Relaxed structures from a DFT study of Ga on As's site at the Ga core of the 90° Shockley partial in GaAs (F-43m)

They can include metastable forms and reference structures, such as a clean host or a free molecule. Learned potentials proposed many of the starting structures, and made any amorphous part.

The defect in the dipole's cell (As287Ga289, charge -2), relaxed in r2SCAN:
576
Lattice="19.6274 -19.6999 0.0151 21.968 19.6999 -0.0305 0 0 16.0337" pbc="T T T"
As 20.449 -16.831 0.039
Ga 22.736 -16 0.036
As 15.679 -13.553 0.031
As 22.624 -13.544 0.02
Ga 17.996 -12.724 0.028
Ga 24.898 -12.677 0.007
As 10.984 -10.272 0.033
As 17.967 -10.261 0.014
Ga 13.318 -9.438 0.01
Ga 20.283 -9.439 0.008
Ga 29.468 -6.236 -0.003
Ga 8.64 -6.081 0.03
As 36.197 -3.732 0.028
As 8.628 -3.614 0.041
Ga 3.846 -2.866 0.037
As 38.176 -0.431 0.016
Ga 13.542 0.515 0.005
As 35.435 2.803 0.027
As 7.639 2.942 0.013
Ga 37.741 3.682 0.019
As 16.664 6.144 -0.013
As 30.601 6.092 0.023
As 23.576 6.161 -0.012
Ga 32.945 6.934 0.018
Ga 18.966 6.972 -0.016
Ga 25.914 6.974 -0.005
As 19.009 9.427 -0.006
As 25.957 9.439 -0.001
Ga 14.433 10.237 0.009
Ga 21.312 10.26 -0.009
Ga 28.287 10.268 0.014
As 14.399 12.669 0.046
As 21.287 12.716 -0.004
As 28.284 12.74 0.006
Ga 16.672 13.526 0.002
Ga 23.594 13.543 -0.003
As 23.504 15.999 -0.002
Ga 18.834 16.816 0.004
Ga 31.75 -2.995 0.103
As 3.51 -0.413 0.114
Ga 35.811 0.327 0.086
Ga 1.158 0.413 0.052
Ga 30.596 3.601 0.06
Ga 8.267 0.538 0.162
As 32.226 -0.681 0.426
Ga 10.96 0.651 1.69
As 12.264 -3.661 1.911
As 28.741 -0.477 1.932
As 14.95 -0.381 1.906
Ga 24.304 0.421 1.918
As 16.987 -16.834 2.042
Ga 19.285 -15.999 2.04
As 19.174 -13.543 2.028
As 26.045 -13.478 2.004
Ga 14.471 -12.768 2.036
Ga 21.475 -12.72 2.022
As 14.469 -10.284 2.022
As 21.437 -10.263 2.01
As 28.306 -10.229 1.983
Ga 30.621 -9.48 1.99
Ga 9.819 -9.408 2.039
Ga 16.799 -9.446 2.021
Ga 23.734 -9.429 2.006
As 30.613 -7.06 1.987
As 16.839 -6.976 2.015
As 23.759 -6.979 1.997
As 9.836 -6.918 2.032
Ga 19.172 -6.157 2.004
Ga 26.062 -6.167 1.988
Ga 12.195 -6.117 1.981
As 5.072 -3.655 2.045
As 19.292 -3.696 2
As 26.149 -3.716 1.982
Ga 21.628 -2.86 1.984
Ga 28.456 -2.929 1.978
Ga 14.643 -2.835 1.973
Ga 35.101 -2.834 2.041
As 21.937 -0.411 1.965
Ga 17.312 0.405 1.95
Ga 39.312 0.409 2.007
As 4.258 2.875 2.025
As 17.657 2.854 1.975
As 24.623 2.868 1.97
As 10.892 3.063 1.97
Ga 34.181 3.526 2.044
Ga 19.977 3.691 1.976
Ga 27.008 3.655 1.979
Ga 6.497 3.788 1.999
Ga 13.198 3.794 1.97
As 34.106 6.043 2.016
As 20.105 6.149 1.987
As 27.085 6.129 1.991
As 13.253 6.223 1.987
Ga 29.44 6.928 2.034
Ga 8.699 7.046 1.951
Ga 15.556 6.985 1.992
Ga 22.422 6.984 1.989
As 15.575 9.423 2.006
As 22.471 9.444 1.996
As 29.464 9.418 2.017
Ga 17.864 10.255 1.996
Ga 24.791 10.273 2
As 17.83 12.702 1.999
As 24.779 12.737 2.003
Ga 20.12 13.531 1.999
Ga 27.103 13.578 2.008
As 20.019 15.979 1.995
Ga 22.301 16.812 1.997
As 22.009 19.27 2.006
Ga 32.89 -6.223 2.079
As 32.861 -3.801 2.126
Ga 7.406 -2.778 2.055
As 34.652 -0.448 2.074
Ga 4.73 0.432 2.084
As 31.723 2.73 2.09
As 7.148 -0.307 2.207
Ga 31.054 0.326 2.263
As 11.685 -0.392 3.785
Ga 11.163 -2.814 3.932
Ga 27.633 0.389 3.897
Ga 35.966 0.375 3.91
As 20.449 -16.831 4.044
Ga 22.737 -15.998 4.045
As 15.694 -13.549 4.035
As 22.623 -13.545 4.028
Ga 18.007 -12.722 4.03
Ga 24.906 -12.705 4.023
As 10.983 -10.281 4.038
As 17.977 -10.264 4.019
As 24.864 -10.26 4.01
Ga 27.158 -9.454 3.992
Ga 13.312 -9.426 4.026
Ga 20.29 -9.44 4.014
As 20.325 -6.984 4.003
As 27.159 -7.025 3.991
As 13.337 -6.945 4.012
Ga 29.47 -6.307 3.986
Ga 15.679 -6.121 4.015
Ga 22.634 -6.149 3.998
Ga 8.677 -6.026 4.04
As 29.473 -3.899 3.966
As 22.747 -3.695 3.987
As 36.248 -3.74 4.013
As 15.771 -3.648 4.012
Ga 3.813 -2.876 4.034
Ga 18.14 -2.855 3.997
Ga 25.062 -2.872 3.981
As 3.501 -0.416 4.034
As 18.409 -0.402 3.994
As 25.323 -0.421 3.961
As 38.295 -0.432 4.046
Ga 1.171 0.415 4.022
Ga 14.004 0.412 3.998
Ga 20.784 0.42 3.97
As 28.146 2.816 4.004
As 35.463 2.823 4.04
As 14.262 2.876 3.962
As 21.118 2.869 3.975
As 7.555 3.013 4.032
Ga 16.562 3.689 3.986
Ga 23.463 3.697 3.972
Ga 37.764 3.692 4.013
Ga 9.806 3.885 4.007
As 16.669 6.143 3.995
As 23.582 6.16 3.986
As 9.827 6.298 3.969
Ga 32.945 6.923 4.016
Ga 12.135 7.032 3.994
Ga 18.97 6.97 3.992
Ga 25.92 6.979 3.989
As 19.008 9.422 3.996
As 12.134 9.458 3.994
As 25.967 9.451 3.999
Ga 14.44 10.228 4.014
Ga 21.309 10.256 4
Ga 28.302 10.289 4.011
As 14.424 12.656 4.038
As 21.281 12.71 4.003
As 28.31 12.774 4.01
Ga 16.695 13.52 4.01
Ga 23.585 13.534 4.004
As 23.481 15.989 4.004
Ga 18.884 16.814 4.012
As 8.693 -3.518 4.053
Ga 31.703 -3.027 4.145
Ga 30.59 3.568 4.087
As 30.6 6.069 4.058
Ga 8.061 0.624 4.351
As 31.227 -0.627 4.625
Ga 10.262 0.622 5.447
As 28.903 -0.598 5.732
Ga 28.446 -2.99 5.947
As 34.9 -0.453 5.938
As 10.927 2.95 5.936
As 19.173 -13.544 6.038
As 26.038 -13.489 6.043
Ga 14.516 -12.726 6.037
Ga 21.474 -12.721 6.034
As 14.494 -10.26 6.024
As 21.436 -10.264 6.02
As 28.304 -10.222 6.004
Ga 30.615 -9.46 6.014
Ga 9.82 -9.411 6.039
Ga 16.818 -9.434 6.02
Ga 23.733 -9.428 6.011
As 16.854 -6.972 6.004
As 23.758 -6.979 6.003
As 30.614 -7.033 6.013
As 9.83 -6.918 6.043
Ga 19.183 -6.153 6.003
Ga 26.063 -6.177 5.994
Ga 12.178 -6.077 6.02
As 5.009 -3.706 6.038
As 19.303 -3.696 5.987
As 26.139 -3.734 5.988
As 12.226 -3.587 6.02
Ga 21.633 -2.86 5.988
Ga 35.113 -2.915 6.01
Ga 7.313 -2.822 6.043
Ga 14.632 -2.794 6.039
As 21.921 -0.409 5.969
Ga 17.29 0.417 6.034
Ga 24.249 0.439 5.962
Ga 39.389 0.421 6.029
As 4.226 2.875 6.048
As 17.678 2.863 5.991
As 24.6 2.882 5.984
Ga 13.217 3.735 5.978
Ga 19.996 3.691 5.984
Ga 26.972 3.691 5.976
Ga 34.266 3.674 6.039
As 34.16 6.139 6.025
As 13.252 6.18 5.982
As 20.113 6.151 5.995
As 27.071 6.154 6.001
Ga 8.691 7.048 5.988
Ga 15.551 6.976 6.001
Ga 22.428 6.976 5.993
Ga 29.425 6.953 6.031
As 15.574 9.417 6.015
As 22.467 9.434 6.003
As 29.457 9.435 6.021
Ga 17.87 10.239 6.003
Ga 24.785 10.253 6.005
As 17.845 12.683 6.003
As 24.757 12.711 6.009
Ga 20.131 13.529 6.014
Ga 27.074 13.539 6.01
As 20.037 15.979 6.017
Ga 22.32 16.819 6.021
As 22.09 19.283 6.04
As 16.988 -16.834 6.055
Ga 19.286 -16.001 6.053
Ga 32.913 -6.258 6.059
As 32.888 -3.829 6.106
As 6.751 -0.41 6.142
As 14.9 -0.336 6.142
Ga 4.478 0.41 6.099
As 31.93 2.802 6.112
Ga 6.48 3.768 6.057
Ga 32.632 0.414 6.335
As 10.17 -0.407 7.694
Ga 27.857 0.41 7.831
Ga 10.822 -2.797 7.933
As 25.452 -0.409 7.905
Ga 35.956 0.369 7.944
As 15.691 -13.553 8.046
As 22.625 -13.535 8.042
Ga 18.007 -12.723 8.043
Ga 24.9 -12.664 8.031
As 10.982 -10.265 8.049
As 17.975 -10.261 8.028
As 24.877 -10.22 8.018
Ga 13.317 -9.436 8.024
Ga 20.29 -9.437 8.024
Ga 27.175 -9.402 8.002
As 13.359 -6.962 7.999
As 20.324 -6.976 8.012
As 27.201 -6.961 8.002
Ga 29.513 -6.181 8.01
Ga 8.601 -6.128 8.05
Ga 15.702 -6.15 8.01
Ga 22.637 -6.143 8.006
As 36.243 -3.781 8.01
As 15.826 -3.692 7.993
As 22.754 -3.684 7.993
As 29.57 -3.729 7.992
Ga 18.18 -2.871 7.996
Ga 25.073 -2.851 7.98
As 18.511 -0.424 7.978
As 38.276 -0.434 8.026
Ga 20.828 0.425 7.973
As 35.46 2.812 8.042
As 7.626 2.884 8.026
As 21.125 2.874 7.994
As 28.176 2.851 7.956
As 14.357 3.008 7.997
Ga 23.462 3.707 7.991
Ga 37.772 3.689 8.035
Ga 9.863 3.793 7.954
Ga 16.636 3.762 7.997
As 30.601 6.092 8.031
As 9.833 6.227 7.969
As 16.707 6.196 8.005
As 23.575 6.163 8.003
Ga 32.942 6.943 8.023
Ga 12.133 6.998 7.985
Ga 19.001 7.003 8.003
Ga 25.911 6.97 8.01
As 12.135 9.426 7.989
As 19.023 9.448 8.012
As 25.948 9.432 8.016
Ga 14.434 10.222 8.022
Ga 21.324 10.265 8.012
Ga 28.276 10.252 8.027
As 21.291 12.717 8.02
As 28.252 12.717 8.022
Ga 16.699 13.482 8.006
Ga 23.595 13.537 8.021
As 23.495 15.99 8.028
Ga 18.872 16.801 8.02
As 20.443 -16.831 8.066
Ga 22.723 -15.994 8.062
As 8.511 -3.671 8.059
Ga 3.83 -2.875 8.066
Ga 1.172 0.414 8.112
Ga 7.892 0.398 8.13
Ga 30.599 3.6 8.059
As 14.412 12.656 8.054
Ga 31.891 -3.007 8.168
As 3.496 -0.422 8.159
Ga 13.868 0.625 8.232
As 32.455 -0.62 8.642
Ga 11.647 0.617 9.302
As 34.704 -0.605 9.807
As 12.249 -3.584 9.88
As 28.746 -0.462 9.9
Ga 24.303 0.429 9.929
As 10.966 2.937 9.923
As 19.175 -13.541 10.05
As 26.043 -13.496 10.015
Ga 14.474 -12.771 10.045
Ga 21.476 -12.717 10.044
As 14.473 -10.29 10.029
As 21.439 -10.26 10.028
As 28.3 -10.231 9.996
Ga 30.614 -9.489 10.001
Ga 16.803 -9.45 10.032
Ga 23.736 -9.421 10.023
As 30.607 -7.068 10.002
As 16.845 -6.981 10.023
As 23.764 -6.969 10.011
As 9.836 -6.908 10.046
Ga 19.176 -6.158 10.016
Ga 26.068 -6.152 10.002
Ga 12.186 -6.068 9.967
As 19.301 -3.696 10.009
As 26.157 -3.7 9.988
Ga 35.113 -3.02 10.028
Ga 21.633 -2.855 9.995
Ga 28.468 -2.918 9.989
Ga 14.683 -2.817 9.976
As 15.203 -0.402 10.01
As 21.945 -0.405 9.977
Ga 17.485 0.413 10.009
As 4.244 2.868 10.046
As 17.704 2.872 10.001
As 24.621 2.875 9.987
Ga 34.157 3.551 10.033
Ga 20.007 3.704 10.004
Ga 27.006 3.658 9.995
Ga 6.489 3.762 10
Ga 13.207 3.826 9.977
As 27.085 6.132 10.007
As 34.101 6.057 10.022
As 13.268 6.245 10.004
As 20.122 6.161 10.009
Ga 29.437 6.936 10.043
Ga 8.692 7.043 9.96
Ga 15.572 6.996 10.01
Ga 22.433 6.988 10.012
As 15.583 9.43 10.023
As 22.474 9.445 10.019
As 29.464 9.425 10.03
Ga 17.873 10.257 10.02
Ga 24.792 10.268 10.022
As 17.836 12.702 10.028
As 24.773 12.728 10.028
Ga 20.126 13.53 10.025
Ga 27.092 13.562 10.036
As 20.021 15.981 10.031
Ga 22.306 16.815 10.033
As 16.996 -16.83 10.068
Ga 19.296 -15.996 10.07
Ga 9.821 -9.4 10.056
Ga 32.898 -6.297 10.101
As 5.047 -3.677 10.074
Ga 7.366 -2.801 10.116
Ga 4.68 0.421 10.143
Ga 39.306 0.416 10.058
As 31.7 2.76 10.114
As 22.011 19.274 10.07
As 32.862 -3.876 10.195
As 7.05 -0.346 10.279
Ga 31.021 0.369 10.338
As 11.76 -0.357 11.594
Ga 11.221 -2.754 11.949
Ga 27.646 0.383 11.904
Ga 9.838 3.841 11.932
As 9.836 6.266 11.948
As 22.624 -13.548 12.049
Ga 17.996 -12.731 12.048
Ga 24.907 -12.711 12.033
As 17.969 -10.269 12.036
As 24.861 -10.265 12.023
Ga 27.154 -9.458 12.007
Ga 13.313 -9.423 12.021
Ga 20.285 -9.444 12.03
As 20.321 -6.985 12.019
As 27.151 -7.028 12.005
As 13.341 -6.944 11.987
Ga 29.464 -6.32 12.005
Ga 15.687 -6.132 12.022
Ga 22.631 -6.148 12.012
As 29.452 -3.91 11.979
As 15.791 -3.666 12.013
As 22.743 -3.693 11.999
Ga 18.16 -2.86 12.01
Ga 25.058 -2.867 11.989
As 25.326 -0.416 11.969
As 38.09 -0.434 11.99
Ga 14.05 0.384 11.994
Ga 20.847 0.421 12.016
Ga 35.69 0.392 12
As 28.141 2.817 12.021
As 35.415 2.843 12.032
As 14.271 2.868 11.962
As 21.132 2.873 12.008
As 7.575 2.997 12.021
Ga 16.561 3.689 11.997
Ga 23.473 3.701 12.001
Ga 37.753 3.679 12.027
As 16.676 6.145 12.012
As 23.589 6.163 12.01
Ga 32.941 6.928 12.034
Ga 12.131 7.037 11.999
Ga 18.975 6.974 12.012
Ga 25.927 6.981 12.012
As 19.01 9.428 12.022
As 12.129 9.458 12.007
As 25.974 9.453 12.02
Ga 14.441 10.207 12.036
Ga 21.312 10.259 12.023
Ga 28.308 10.295 12.031
As 21.283 12.714 12.031
As 28.323 12.781 12.03
Ga 16.685 13.507 12.039
Ga 23.588 13.538 12.031
As 23.488 15.994 12.037
Ga 18.848 16.815 12.027
As 20.457 -16.833 12.074
Ga 22.745 -16.003 12.071
As 15.677 -13.56 12.051
As 10.984 -10.277 12.052
Ga 8.692 -6.007 12.061
As 36.221 -3.745 12.073
As 8.731 -3.499 12.073
Ga 3.824 -2.872 12.076
As 3.531 -0.412 12.131
As 18.501 -0.413 12.055
Ga 1.181 0.413 12.091
Ga 30.567 3.607 12.113
As 30.59 6.094 12.072
As 14.423 12.629 12.071
Ga 31.675 -3.042 12.185
Ga 8.137 0.616 12.327
As 31.14 -0.639 12.603
Ga 10.375 0.618 13.33
As 28.863 -0.633 13.755
As 10.916 2.98 13.904
As 14.486 -10.256 14.033
As 21.426 -10.271 14.037
As 28.304 -10.238 14.009
Ga 30.61 -9.47 14.029
Ga 16.812 -9.436 14.038
Ga 23.724 -9.439 14.024
As 16.85 -6.975 14.023
As 23.744 -6.99 14.018
As 30.596 -7.05 14.032
Ga 19.179 -6.157 14.023
Ga 26.048 -6.193 14.011
Ga 12.202 -6.102 14.005
As 19.303 -3.7 14.012
As 26.106 -3.749 13.999
As 12.264 -3.643 14.012
Ga 28.41 -3.03 13.968
Ga 21.637 -2.863 14.01
Ga 14.637 -2.838 14.031
As 21.95 -0.415 14.018
As 34.723 -0.448 14.042
Ga 17.304 0.41 14.049
Ga 24.279 0.432 13.999
Ga 39.236 0.405 14.025
As 17.657 2.857 14.012
As 24.607 2.878 14.011
Ga 19.983 3.688 14.01
Ga 26.976 3.686 14.004
Ga 6.51 3.778 14.042
Ga 13.195 3.752 13.954
As 20.109 6.148 14.015
As 34.152 6.135 14.04
As 13.254 6.192 13.988
As 27.075 6.151 14.023
Ga 8.706 7.031 13.973
Ga 15.551 6.977 14.015
Ga 22.427 6.978 14.014
As 15.575 9.416 14.041
As 22.473 9.437 14.022
As 29.461 9.441 14.042
Ga 17.865 10.249 14.026
Ga 24.793 10.262 14.025
As 17.832 12.697 14.04
As 24.777 12.724 14.029
Ga 20.117 13.54 14.031
Ga 27.099 13.562 14.032
As 20.013 15.995 14.036
Ga 22.3 16.825 14.036
As 21.987 19.283 14.038
As 16.964 -16.835 14.069
Ga 19.275 -16.009 14.069
As 19.161 -13.551 14.057
As 26.049 -13.486 14.05
Ga 14.506 -12.724 14.056
Ga 21.466 -12.728 14.05
Ga 9.823 -9.407 14.059
As 9.846 -6.916 14.057
Ga 32.893 -6.274 14.078
As 32.84 -3.857 14.135
As 5.064 -3.677 14.062
Ga 35.044 -2.899 14.062
Ga 7.389 -2.795 14.086
As 14.916 -0.38 14.125
As 31.886 2.836 14.115
As 4.262 2.873 14.065
Ga 34.23 3.667 14.072
Ga 29.425 6.961 14.06
Ga 4.628 0.419 14.164
As 6.967 -0.361 14.261
Ga 32.391 0.427 14.365
Ga 10.919 -0.364 15.522
As 25.477 -0.421 15.94
Ga 27.886 0.396 15.883
Ga 9.866 3.842 15.933
As 24.864 -10.239 16.032
Ga 27.163 -9.44 16.014
As 13.357 -6.969 16.016
As 20.318 -6.98 16.032
As 27.167 -7.007 16.018
Ga 15.698 -6.152 16.032
Ga 22.633 -6.15 16.026
As 29.484 -3.812 16.006
As 15.813 -3.694 16.02
As 22.751 -3.691 16.017
Ga 18.166 -2.878 16.019
Ga 25.072 -2.861 16.008
Ga 11.005 -2.738 15.99
As 18.475 -0.429 16.015
Ga 20.809 0.418 16.006
As 28.181 2.842 15.982
As 14.224 2.908 15.992
As 21.116 2.867 16.012
Ga 16.541 3.689 16.011
Ga 23.458 3.703 16.012
As 9.845 6.263 15.979
Ga 12.147 7.01 15.996
As 12.139 9.435 16.008
